Relaxed structures from a DFT study of an adlayer of CH3O on Si-terminated HfSi(210) (axes b < c < a)

They can include metastable forms and reference structures, such as a clean host or a free molecule. Learned potentials proposed many of the starting structures, and made any amorphous part.

A slab (C10H30Hf24O10Si24), relaxed in rev-vdW-DF2 with the first 20 atoms held:
98
Lattice="11.48 0 0 -4.7718 9.3161 0 0 0 25" pbc="T T F"
Si 0.788 1.233 6
Si 4.815 4.577 6
Si -1.598 5.891 6
Si 2.429 9.235 6
Hf 9.566 1.217 6.156
Hf 3.223 2.393 6.156
Hf 7.18 5.875 6.156
Hf 0.837 7.051 6.156
Hf 6.514 2.595 6.669
Hf 0.172 3.771 6.669
Hf 4.129 7.253 6.669
Hf -2.214 8.428 6.669
Si 4.923 0.411 6.825
Si 8.95 3.754 6.825
Si 2.537 5.069 6.825
Si 6.564 8.412 6.825
Si 2.329 3.303 8.543
Si 7.395 4.618 8.543
Si -0.057 7.961 8.543
Si 5.009 9.276 8.543
Hf 0.727 1.147 8.741
Hf -1.659 5.786 8.706
Hf 2.301 9.284 8.702
Hf 4.685 4.621 8.754
Hf 4.055 1.373 9.131
Hf 9.166 2.496 9.138
Hf 6.826 7.144 9.143
Hf 1.688 6.014 9.18
Si 6.463 2.505 9.385
Si 0.05 3.861 9.415
Si 4.108 7.17 9.399
Si -2.286 8.527 9.437
Si -0.311 2.181 11.062
Si -2.5 6.797 11.069
Si 2.497 7.99 11.082
Si 4.858 3.254 11.151
Hf 2.137 3.198 11.273
Hf 7.246 4.579 11.538
Hf -0.153 7.928 11.524
Hf 4.93 9.149 11.612
Si 6.878 7.37 11.743
Si 3.913 1.16 11.78
Si 8.939 2.478 11.804
Hf 6.64 1.19 11.903
Si 1.5 5.714 11.867
Hf 4.41 5.982 11.853
Hf -1.03 4.664 12.263
Hf 1.352 0.326 12.717
O 5.753 4.972 13.196
O 8.505 4.965 13.237
O 2.668 5.665 13.24
O 4.524 7.71 13.223
O 1.645 2.396 13.292
O 10.836 0.644 13.364
O -0.222 7.835 13.477
O 6.757 1.05 13.837
H 5.268 3.119 14.009
O -0.427 4.576 14.124
H 9.768 2.22 14.185
C 5.561 4.135 14.323
H 7.396 6.321 14.339
H 2.441 7.422 14.337
H 3.38 2.176 14.442
C 8.369 5.817 14.368
H -2.319 6.581 14.368
C 10.472 1.426 14.49
C 2.397 2.684 14.466
H 2.557 3.767 14.538
C 2.317 6.338 14.466
C 5.083 7.618 14.528
H 6.126 7.963 14.537
O -3.016 9.082 14.515
H 1.275 6.101 14.697
H 4.245 0.099 14.756
C -0.196 8.361 14.764
H -0.12 1.906 14.919
H 6.497 4.068 14.901
H 5.056 6.582 14.886
H 4.769 4.54 14.978
C 7.014 1.265 15.184
H 4.491 8.237 15.222
H 0.822 8.326 15.183
H 9.985 0.796 15.252
H 7.725 2.1 15.326
H 8.439 5.216 15.291
H 2.976 5.976 15.268
H 1.852 2.337 15.359
H -0.86 7.785 15.432
C -0.503 4.488 15.51
H 7.449 0.361 15.652
H 6.083 1.51 15.732
H -1.332 3.83 15.838
H 0.435 4.081 15.931
C -3.184 8.937 15.893
H -0.67 5.482 15.966
H 0.628 0.05 16.229
H -3.17 7.869 16.175
H 2.404 0.128 16.439

A slab (C11H33Hf24O11Si24), relaxed in rev-vdW-DF2 with the first 20 atoms held:
103
Lattice="11.48 0 0 -4.7718 9.3161 0 0 0 25" pbc="T T F"
Si 0.788 1.233 6
Si 4.815 4.577 6
Si -1.598 5.891 6
Si 2.429 9.235 6
Hf 9.566 1.217 6.156
Hf 3.223 2.393 6.156
Hf 7.18 5.875 6.156
Hf 0.837 7.051 6.156
Hf 6.514 2.595 6.669
Hf 0.172 3.771 6.669
Hf 4.129 7.253 6.669
Hf -2.214 8.428 6.669
Si 4.923 0.411 6.825
Si 8.95 3.754 6.825
Si 2.537 5.069 6.825
Si 6.564 8.412 6.825
Si 2.329 3.303 8.543
Si 7.395 4.618 8.543
Si -0.057 7.961 8.543
Si 5.009 9.276 8.543
Hf 0.779 1.095 8.71
Hf 4.701 4.647 8.674
Hf -1.637 5.784 8.714
Hf 2.317 9.277 8.726
Hf 4.006 1.353 9.125
Hf 9.182 2.485 9.152
Hf 1.684 6.043 9.211
Hf 6.825 7.127 9.182
Si 6.471 2.481 9.443
Si 0.074 3.839 9.385
Si 4.147 7.17 9.425
Si -2.307 8.459 9.477
Si -0.132 2.051 10.969
Si 4.875 3.447 11.014
Hf 7.406 4.431 11.22
Si -2.511 6.627 11.164
Si 2.626 8.051 11.153
Hf 2.209 3.383 11.325
Hf -0.133 7.958 11.265
Hf 5.168 9.097 11.583
Si 4.549 1.271 11.712
Si 9.269 2.512 11.824
Si 1.677 6.089 11.946
Hf 4.327 5.835 12.014
Hf -0.71 4.692 12.052
Si 6.767 6.929 12.1
Hf 7.121 1.169 12.804
O 3.092 1.63 12.863
O 6.875 3.267 13.048
O 0.961 3.622 13.09
Hf -2.892 8.982 13.064
O -0.076 0.448 13.257
O -0.902 8.22 13.286
O 3.935 9.239 13.427
O 7.691 7.199 13.742
H 4.254 2.997 13.927
O -1.22 5.103 13.923
O 4.425 5.474 13.965
H 10.235 1.937 14.107
C 3.671 2.087 14.133
H 7.866 4.772 14.068
H 2.559 4.241 14.234
C 7.403 3.796 14.263
C 1.476 4.175 14.296
C -0.477 1.206 14.403
H 0.539 7.201 14.36
H 4.336 1.306 14.508
H 1.094 5.192 14.461
H 2.924 7.748 14.481
C -0.305 7.885 14.537
C 3.828 8.379 14.55
H 4.704 7.728 14.579
O 6.579 1.034 14.665
H 8.186 3.138 14.678
H 0.387 1.738 14.814
H 2.866 2.272 14.843
O 2.051 0.059 14.967
H 6.584 3.894 14.995
H 6.493 6.156 15.042
H 0.071 8.786 15.038
C 7.156 7.023 15.055
H 10.587 0.548 15.183
H 1.183 3.543 15.155
H -1.044 7.389 15.179
C -1.296 4.808 15.279
C 4.155 5.386 15.329
H 6.607 7.914 15.389
H -1.181 3.725 15.478
H 3.778 8.973 15.477
H 3.136 5.741 15.574
H 4.245 4.343 15.691
H -2.268 5.12 15.705
H -3.492 6.84 15.75
H -0.51 5.332 15.857
H 4.855 5.995 15.93
C 6.544 1.178 16.05
C 2.158 0.131 16.347
H 5.648 1.75 16.364
H 7.433 1.719 16.425
H 6.507 0.192 16.551
H 2.874 0.924 16.647
H 1.182 0.368 16.815
H -2.25 8.498 16.786

A slab (C11H33Hf24O11Si24), relaxed in rev-vdW-DF2 with the first 20 atoms held:
103
Lattice="11.48 0 0 -4.7718 9.3161 0 0 0 25" pbc="T T F"
Si 0.788 1.233 6
Si 4.815 4.577 6
Si -1.598 5.891 6
Si 2.429 9.235 6
Hf 9.566 1.217 6.156
Hf 3.223 2.393 6.156
Hf 7.18 5.875 6.156
Hf 0.837 7.051 6.156
Hf 6.514 2.595 6.669
Hf 0.172 3.771 6.669
Hf 4.129 7.253 6.669
Hf -2.214 8.428 6.669
Si 4.923 0.411 6.825
Si 8.95 3.754 6.825
Si 2.537 5.069 6.825
Si 6.564 8.412 6.825
Si 2.329 3.303 8.543
Si 7.395 4.618 8.543
Si -0.057 7.961 8.543
Si 5.009 9.276 8.543
Hf 0.747 1.125 8.722
Hf 4.699 4.604 8.681
Hf -1.664 5.802 8.734
Hf 2.314 9.272 8.742
Hf 1.684 6.036 9.118
Hf 4.052 1.337 9.202
Hf 9.203 2.497 9.155
Hf 6.812 7.165 9.2
Si 0.087 3.872 9.404
Si 4.129 7.135 9.363
Si -2.322 8.492 9.438
Si 6.506 2.491 9.457
Si -0.175 2.16 11.019
Si 2.633 7.888 11.045
Si 4.846 3.354 11.055
Si -2.576 6.756 11.135
Hf 2.207 3.332 11.28
Hf 7.322 4.481 11.253
Hf -0.136 7.907 11.487
Hf 4.968 9.193 11.461
Si 9.184 2.642 11.847
Si 1.691 5.895 11.779
Hf 4.37 5.816 11.909
Si 3.893 1.255 11.962
Si 6.737 7.064 11.967
Hf 1.434 0.116 12.181
Hf -0.511 4.468 12.87
O 11.048 0.498 13.103
Hf 6.951 1.284 13.113
O 6.891 3.482 13.166
O 1.096 8.665 13.2
O -0.886 6.483 13.256
O 3.755 9.258 13.285
O 1.279 3.465 13.357
O 4.813 1.547 13.466
O 4.536 5.534 13.864
O 2.017 0.28 14.089
H 3.153 7.468 14.107
H 4.494 3.423 14.249
H 7.031 5.243 14.226
H -2.274 7.705 14.165
H 2.827 4.427 14.347
H -2.625 5.977 14.314
C -1.829 6.725 14.313
H 4.873 7.911 14.337
C 3.849 8.296 14.311
C 10.802 1.065 14.38
H 9.833 1.582 14.375
C 7.208 4.168 14.377
C 4.293 2.379 14.501
C 1.784 4.162 14.503
C 0.72 8.323 14.538
H 0.107 1.794 14.608
H 3.219 2.193 14.576
H 8.258 3.99 14.645
O -1.02 4.101 14.705
H 1.242 5.116 14.673
H 0.799 7.234 14.673
H -0.31 8.644 14.738
O 7.192 1.499 15.009
H 10.791 0.277 15.152
H 6.562 3.813 15.19
C 4.619 5.69 15.242
H -1.31 6.688 15.286
H 3.606 8.748 15.285
H 1.382 8.816 15.26
H 4.79 2.1 15.444
H 1.65 3.534 15.399
C 1.972 0.189 15.479
H 5.518 6.268 15.533
H 3.732 6.213 15.65
H 4.679 4.714 15.759
H -3.471 8.691 15.82
H 1.613 1.128 15.939
H -1.794 9.302 15.897
C -1.038 4.043 16.092
C 7.532 1.546 16.358
H -0.876 3.006 16.447
H 8.621 1.423 16.502
H -2.013 4.389 16.487
H -0.249 4.681 16.537
H 7.238 2.515 16.804
H 7.017 0.743 16.92

A slab (C11H33Hf24O11Si24), relaxed in rev-vdW-DF2 with the first 20 atoms held:
103
Lattice="11.48 0 0 -4.7718 9.3161 0 0 0 25" pbc="T T F"
Si 0.788 1.233 6
Si 4.815 4.577 6
Si -1.598 5.891 6
Si 2.429 9.235 6
Hf 9.566 1.217 6.156
Hf 3.223 2.393 6.156
Hf 7.18 5.875 6.156
Hf 0.837 7.051 6.156
Hf 6.514 2.595 6.669
Hf 0.172 3.771 6.669
Hf 4.129 7.253 6.669
Hf -2.214 8.428 6.669
Si 4.923 0.411 6.825
Si 8.95 3.754 6.825
Si 2.537 5.069 6.825
Si 6.564 8.412 6.825
Si 2.329 3.303 8.543
Si 7.395 4.618 8.543
Si -0.057 7.961 8.543
Si 5.009 9.276 8.543
Hf 0.791 1.104 8.697
Hf 4.697 4.66 8.689
Hf -1.638 5.779 8.716
Hf 2.311 9.286 8.684
Hf 4.062 1.34 9.164
Hf 9.195 2.493 9.171
Hf 1.672 6.055 9.222
Hf 6.816 7.123 9.185
Si 0.076 3.841 9.392
Si 4.113 7.189 9.407
Si 6.496 2.469 9.479
Si -2.303 8.467 9.477
Si -0.109 2.047 10.982
Si 4.843 3.37 11.006
Si -2.515 6.618 11.192
Si 2.59 8.128 11.15
Hf 2.215 3.434 11.286
Hf 7.38 4.41 11.253
Hf -0.229 7.99 11.353
Hf 5.244 9.102 11.647
Si 3.713 1.255 11.841
Si 9.299 2.521 11.865
Hf 4.328 5.829 11.928
Si 6.756 6.946 11.913
Si 1.683 6.17 11.967
Hf -0.666 4.707 12.088
Hf 7.236 1.173 13.011
O 5.049 1.327 13.139
O 6.979 3.329 13.104
O 1.11 3.667 13.076
O -0.06 0.279 13.378
O -0.849 8.074 13.433
O 3.982 9.072 13.414
Hf -2.975 8.543 13.537
O 4.447 5.518 13.856
H 4.864 3.188 14.026
O -1.067 5.094 13.959
H 7.548 5.079 14.099
C 4.582 2.151 14.237
H 10.056 1.561 14.301
H 3.496 2.046 14.29
H 2.739 3.873 14.335
C 7.451 3.997 14.285
C 1.668 4.084 14.319
C -0.389 1.214 14.42
H 0.277 2.077 14.355
H 1.535 5.17 14.46
H 0.675 7.151 14.478
H 8.432 3.594 14.568
H 5.108 7.785 14.556
C -0.078 7.946 14.622
C 4.206 8.399 14.648
H 0.443 8.89 14.849
O 7.202 1.222 14.94
O -3.466 7.185 14.865
H 3.34 7.76 14.874
O 2.248 0.445 15.007
H 1.176 3.551 15.148
H 6.737 3.829 15.105
H 5.027 1.795 15.172
C 4.453 5.424 15.242
C -1.145 4.891 15.332
H -0.283 0.733 15.406
H -0.73 7.683 15.471
H 4.341 9.122 15.463
H -1.111 3.812 15.587
H 4.561 4.377 15.581
H -2.083 5.307 15.731
H 3.513 5.812 15.68
H 5.293 5.995 15.675
H -0.307 5.383 15.86
C 7.734 7.167 16.239
C 2.368 0.913 16.312
C 7.335 1.391 16.316
H 2.689 1.973 16.324
H 7.402 6.157 16.545
H 6.927 7.878 16.502
H 8.26 1.947 16.56
H 6.481 1.962 16.729
H 7.37 0.414 16.831
H -2.855 7.423 16.841
H 3.12 0.332 16.88
H 1.408 0.855 16.859

A slab (C11H33Hf24O11Si24), relaxed in rev-vdW-DF2 with the first 20 atoms held:
103
Lattice="11.48 0 0 -4.7718 9.3161 0 0 0 25" pbc="T T F"
Si 0.788 1.233 6
Si 4.815 4.577 6
Si -1.598 5.891 6
Si 2.429 9.235 6
Hf 9.566 1.217 6.156
Hf 3.223 2.393 6.156
Hf 7.18 5.875 6.156
Hf 0.837 7.051 6.156
Hf 6.514 2.595 6.669
Hf 0.172 3.771 6.669
Hf 4.129 7.253 6.669
Hf -2.214 8.428 6.669
Si 4.923 0.411 6.825
Si 8.95 3.754 6.825
Si 2.537 5.069 6.825
Si 6.564 8.412 6.825
Si 2.329 3.303 8.543
Si 7.395 4.618 8.543
Si -0.057 7.961 8.543
Si 5.009 9.276 8.543
Hf 7.084 0.001 8.729
Hf 0.772 1.111 8.708
Hf 4.704 4.615 8.693
Hf -1.626 5.771 8.686
Hf 1.643 6.009 9.114
Hf 9.204 2.512 9.161
Hf 6.831 7.141 9.207
Hf 4.058 1.334 9.33
Si 0.056 3.832 9.424
Si 4.13 7.14 9.379
Si -2.298 8.461 9.45
Si 6.49 2.517 9.476
Si -0.191 1.993 11.039
Si 2.606 7.981 10.98
Si -2.442 6.603 11.124
Si 4.878 3.501 11.161
Hf 2.159 3.397 11.251
Hf 5.02 9.133 11.255
Hf 7.33 4.539 11.406
Hf -0.128 8.047 11.352
Si 1.693 6.005 11.787
Si 9.039 2.356 11.873
Si 6.928 7.183 11.923
Hf 1.538 0.154 12.037
Si 3.88 1.591 12.071
Hf 4.365 6.074 12.152
Hf 6.635 1.207 12.335
Hf -0.648 4.742 12.263
O -1.442 8.685 12.915
O 1.203 8.629 13.016
O 0.997 3.599 13.109
O 4.57 8.112 13.077
O 9.661 3.181 13.293
O 7.185 4.376 13.352
O 4.801 1.559 13.573
O 1.176 0.61 13.942
O 7.406 1.383 14.148
H -0.307 2.073 14.14
H 4.156 3.467 14.086
O -0.792 5.536 14.075
O 4.356 5.591 14.053
H 1.361 6.954 14.218
C 1.664 8.011 14.216
H 2.755 8.068 14.256
C -1.373 8.348 14.293
C 5.248 8.301 14.316
H 5.794 9.242 14.29
C 10.158 2.391 14.38
C 1.548 3.785 14.4
H 9.498 1.533 14.5
C 4.693 2.624 14.527
H 2.065 4.754 14.459
H 7.649 5.987 14.542
H 5.975 7.492 14.493
H -0.54 7.678 14.45
H 2.258 2.975 14.595
C 7.48 4.89 14.606
H -2.297 7.826 14.576
H 5.695 2.966 14.792
H -1.242 9.257 14.893
H 8.396 4.427 15.002
H 4.515 8.314 15.139
H 1.231 8.522 15.089
H 0.766 3.748 15.169
C 1.121 0.562 15.334
H -1.352 2.996 15.296
H 6.654 4.707 15.316
H 4.171 2.239 15.42
C 4.138 5.661 15.426
C 7.328 1.365 15.54
C -0.813 5.629 15.464
H 0.23 1.084 15.729
H 3.256 6.284 15.671
H -3.692 8.839 15.711
H 2.001 1.05 15.794
H -1.672 6.231 15.812
H 6.323 1.09 15.911
H 3.957 4.657 15.854
H 0.11 6.106 15.853
H 8.046 0.636 15.965
H 7.58 2.358 15.958
H -0.896 4.646 15.962
H 5.009 6.092 15.951

A slab (C13H39Hf24O13Si24), relaxed in rev-vdW-DF2 with the first 20 atoms held:
113
Lattice="11.48 0 0 -4.7718 9.3161 0 0 0 25" pbc="T T F"
Si 0.788 1.233 6
Si 4.815 4.577 6
Si -1.598 5.891 6
Si 2.429 9.235 6
Hf 9.566 1.217 6.156
Hf 3.223 2.393 6.156
Hf 7.18 5.875 6.156
Hf 0.837 7.051 6.156
Hf 6.514 2.595 6.669
Hf 0.172 3.771 6.669
Hf 4.129 7.253 6.669
Hf -2.214 8.428 6.669
Si 4.923 0.411 6.825
Si 8.95 3.754 6.825
Si 2.537 5.069 6.825
Si 6.564 8.412 6.825
Si 2.329 3.303 8.543
Si 7.395 4.618 8.543
Si -0.057 7.961 8.543
Si 5.009 9.276 8.543
Hf -1.627 5.779 8.691
Hf 2.32 9.29 8.652
Hf 0.717 1.143 8.757
Hf 4.707 4.591 8.757
Hf 1.667 6.012 9.145
Hf 4.051 1.358 9.208
Hf 9.2 2.514 9.158
Hf 6.816 7.147 9.165
Si 6.533 2.484 9.391
Si -2.301 8.526 9.402
Si 0.063 3.853 9.462
Si 4.123 7.13 9.451
Si -2.524 6.765 10.964
Si 2.497 8.018 10.959
Si -0.275 2.155 11.111
Si 5.063 3.173 11.096
Hf -0.125 7.946 11.243
Hf 4.989 9.162 11.217
Hf 2.275 3.198 11.373
Hf 7.444 4.497 11.508
Hf 6.897 1.102 11.84
Si 1.537 5.776 11.787
Si 6.883 7.278 11.861
Si 4.312 1.167 12.201
Hf -0.916 4.845 12.332
Si 9.212 2.383 12.393
O 1.509 1.755 12.946
Hf -2.71 9.012 12.921
Hf 4.762 5.749 13.015
O 3.501 3.937 13.14
O 2.698 6.293 13.052
O 4.748 7.951 13.053
O 8.711 5.164 13.225
O 6.282 4.408 13.336
O -1.122 7.683 13.306
H 1.623 7.894 13.704
O 6.912 0.678 13.776
O 3.763 1.016 13.884
H -0.211 1.218 13.975
C 0.596 1.948 14.031
H 5.615 2.6 14.015
H 0.163 2.946 13.973
O 9.139 2.232 14.108
H 1.727 4.434 14.093
C 2.271 7.123 14.119
H 9.676 0.337 14.195
C 5.189 8.598 14.247
C 6.253 3.429 14.342
C 2.695 3.986 14.328
O -0.317 4.859 14.268
H 6.273 8.482 14.344
H 7.565 6.449 14.358
H 7.261 3.044 14.495
C 8.345 5.684 14.491
H 3.133 7.599 14.574
C -0.544 7.777 14.607
H 0.194 8.573 14.627
H 2.528 2.98 14.687
H -0.073 6.832 14.832
O -3.225 8.78 14.788
O 4.868 5.95 14.94
H 1.765 6.513 14.87
H 1.11 1.825 14.994
H -2.262 6.139 14.966
C 7.049 0.584 15.148
H 3.188 4.569 15.116
H 7.951 4.896 15.148
H 4.718 8.151 15.131
C 3.91 1.357 15.264
H 5.851 3.857 15.273
H 8.097 0.448 15.449
H 4.298 2.369 15.395
C 9.436 2.64 15.411
H -1.319 7.988 15.351
H -1.876 3.712 15.467
C 0.011 4.811 15.625
H 1.713 9.045 15.569
H 2.926 1.289 15.747
H 6.672 1.486 15.664
H 4.581 0.659 15.779
H 10.327 2.113 15.806
H 0.28 3.789 15.944
H 0.882 5.446 15.873
H 8.595 2.396 16.083
C -3.588 8.645 16.12
H -0.822 5.156 16.27
C 5.048 5.912 16.317
H 7.425 7.66 16.308
H 0.451 0.108 16.414
H 6.103 5.71 16.584
H 4.424 5.122 16.779
H 4.761 6.876 16.781
H -2.712 8.734 16.793

A slab (C13H39Hf24O13Si24), relaxed in rev-vdW-DF2 with the first 20 atoms held:
113
Lattice="11.48 0 0 -4.7718 9.3161 0 0 0 25" pbc="T T F"
Si 0.788 1.233 6
Si 4.815 4.577 6
Si -1.598 5.891 6
Si 2.429 9.235 6
Hf 9.566 1.217 6.156
Hf 3.223 2.393 6.156
Hf 7.18 5.875 6.156
Hf 0.837 7.051 6.156
Hf 6.514 2.595 6.669
Hf 0.172 3.771 6.669
Hf 4.129 7.253 6.669
Hf -2.214 8.428 6.669
Si 4.923 0.411 6.825
Si 8.95 3.754 6.825
Si 2.537 5.069 6.825
Si 6.564 8.412 6.825
Si 2.329 3.303 8.543
Si 7.395 4.618 8.543
Si -0.057 7.961 8.543
Si 5.009 9.276 8.543
Hf 0.732 1.152 8.715
Hf 4.698 4.641 8.739
Hf -1.629 5.77 8.703
Hf 2.309 9.294 8.692
Hf 4.058 1.335 9.247
Hf 1.66 6.008 9.202
Hf 6.782 7.138 9.176
Hf 9.235 2.522 9.251
Si 6.519 2.486 9.42
Si -2.34 8.49 9.39
Si 0.072 3.833 9.468
Si 4.096 7.179 9.47
Si 4.996 3.269 11.018
Si -2.511 6.735 11.021
Hf -0.203 8.107 11.124
Si 2.431 8.145 11.073
Si -0.051 2.011 11.186
Hf 4.957 9.145 11.23
Hf 2.255 3.476 11.268
Hf 7.297 4.575 11.429
Si 8.86 2.315 11.935
Si 1.363 6.018 11.939
Si 6.902 7.398 11.857
Si 3.689 1.339 12.027
Hf 6.529 1.169 12.275
Hf -0.965 4.669 12.283
O -1.652 8.944 12.817
Hf 4.469 6.009 12.931
O 3.308 4.163 13.077
O 8.569 5.051 13.116
O 6.016 4.635 13.211
O 4.531 8.166 13.154
Hf 1.142 0.383 13.262
O 9.834 2.832 13.319
O 2.357 6.45 13.358
H -0.822 7.143 13.395
O 4.648 1.615 13.498
H 0.231 8.604 13.576
C -0.795 8.205 13.69
H 10.133 0.458 14.126
O 7.09 0.755 14.157
H 6.586 2.94 14.227
H 1.555 4.356 14.208
O -0.407 5.165 14.187
C 2.563 3.922 14.272
C 8.324 5.826 14.275
H 7.292 6.2 14.267
H -2.499 6.692 14.306
C 5.179 8.702 14.285
H 2.441 2.846 14.385
C 6.076 3.893 14.407
O 0.535 1.743 14.546
H 6.134 8.181 14.474
C 2.047 7.047 14.612
C 9.386 2.793 14.669
H 0.995 7.314 14.664
H 2.664 7.939 14.717
H -1.128 8.287 14.727
C 4.239 1.376 14.848
H 8.397 3.242 14.773
H 5.066 3.701 14.768
H 3.184 1.076 14.896
O 4.647 6.119 14.864
O -3.182 8.695 14.936
H 9.346 1.758 15.008
H 3.091 4.332 15.146
H 6.616 4.444 15.192
H 8.488 5.223 15.18
H 4.564 8.586 15.191
H 4.837 0.584 15.297
H -1.368 3.329 15.272
H 4.362 2.285 15.449
H 2.259 6.335 15.42
C 7.121 0.813 15.549
C -0.424 5.464 15.544
H -0.605 6.54 15.738
H 8.145 0.68 15.944
H 6.748 1.779 15.942
C 0.692 2.029 15.905
H 6.512 0.013 16.013
H 0.544 5.214 16.02
H 0.759 3.119 16.062
H -1.208 4.924 16.11
C 4.777 6.11 16.245
C -3.492 8.308 16.239
H 1.606 1.575 16.328
H -3.478 7.206 16.336
H -0.169 1.66 16.495
H 5.8 6.392 16.552
H 6.989 8.659 16.562
H 4.568 5.106 16.667
H 4.073 6.823 16.72
H -2.751 8.708 16.96

A slab (C13H39Hf24O13Si24), relaxed in rev-vdW-DF2 with the first 20 atoms held:
113
Lattice="11.48 0 0 -4.7718 9.3161 0 0 0 25" pbc="T T F"
Si 0.788 1.233 6
Si 4.815 4.577 6
Si -1.598 5.891 6
Si 2.429 9.235 6
Hf 9.566 1.217 6.156
Hf 3.223 2.393 6.156
Hf 7.18 5.875 6.156
Hf 0.837 7.051 6.156
Hf 6.514 2.595 6.669
Hf 0.172 3.771 6.669
Hf 4.129 7.253 6.669
Hf -2.214 8.428 6.669
Si 4.923 0.411 6.825
Si 8.95 3.754 6.825
Si 2.537 5.069 6.825
Si 6.564 8.412 6.825
Si 2.329 3.303 8.543
Si 7.395 4.618 8.543
Si -0.057 7.961 8.543
Si 5.009 9.276 8.543
Hf 4.711 4.592 8.745
Hf -1.614 5.772 8.686
Hf 2.318 9.286 8.667
Hf 0.717 1.143 8.764
Hf 6.809 7.139 9.142
Hf 9.204 2.51 9.17
Hf 1.669 6.007 9.166
Hf 4.04 1.358 9.253
Si 6.535 2.481 9.399
Si 4.125 7.134 9.447
Si -2.31 8.518 9.39
Si 0.076 3.846 9.456
Si -2.536 6.752 10.919
Si 2.523 8.035 10.997
Si -0.25 2.151 11.123
Si 5.078 3.215 11.101
Hf -0.096 7.968 11.195
Hf 5.027 9.168 11.19
Hf 2.294 3.283 11.371
Hf 7.47 4.476 11.496
Si 6.875 7.252 11.833
Hf 6.934 1.127 11.878
Si 1.58 5.882 11.864
Si 4.356 1.219 12.204
Hf -0.872 4.838 12.227
Si 9.261 2.35 12.449
Hf -2.792 9.106 12.748
O 1.482 1.858 12.907
Hf 4.789 5.716 13.039
O 4.754 7.893 13.002
O 8.758 5.257 13.102
O -1.197 7.801 13.099
O 3.505 3.938 13.179
O 2.711 6.274 13.198
O 6.334 4.389 13.355
O 7.027 0.732 13.84
O 3.701 1.082 13.826
H 1.891 7.989 13.922
H 9.38 0.324 14.022
H -0.214 1.341 13.967
C 0.626 2.034 14.036
H 0.239 3.051 14.044
H 5.69 2.595 14.091
C 5.111 8.675 14.129
O 9.279 2.672 14.166
H 1.77 4.463 14.213
O -0.282 4.954 14.168
H 6.2 8.794 14.168
C 2.35 7.084 14.308
C -0.503 7.854 14.334
H 0.237 8.651 14.299
C 6.31 3.445 14.397
C 2.74 3.996 14.397
C 8.434 5.663 14.42
H 7.489 6.224 14.403
H -0.019 6.897 14.443
H 7.327 3.091 14.578
O -3.252 8.793 14.612
H 2.58 2.991 14.758
H -2.257 6.311 14.806
H 3.244 7.34 14.87
H 1.164 1.825 14.97
O 4.989 5.979 14.955
H 1.685 6.519 14.971
H 8.329 4.788 15.078
H 4.796 8.201 15.068
C 7.021 0.59 15.219
C 3.89 1.322 15.221
H 3.277 4.564 15.169
H -1.206 8.031 15.158
H 5.887 3.897 15.306
H 4.344 2.298 15.406
C 9.606 2.291 15.478
H 7.986 0.23 15.603
H 9.59 1.205 15.65
C -0.233 4.933 15.56
H 1.5 9.17 15.565
H 4.516 0.554 15.685
H 2.909 1.285 15.713
H 6.794 1.54 15.735
H -0.878 2.643 15.772
H 0.487 4.175 15.925
C -3.602 8.61 15.942
H -1.211 4.723 16.021
H 0.106 5.904 15.978
H 7.306 7.675 16.076
H 8.875 2.744 16.176
H 0.539 0.13 16.308
C 5.138 5.948 16.337
H 6.181 5.719 16.628
H -2.707 8.554 16.593
H 4.483 5.18 16.794
H 4.868 6.924 16.788
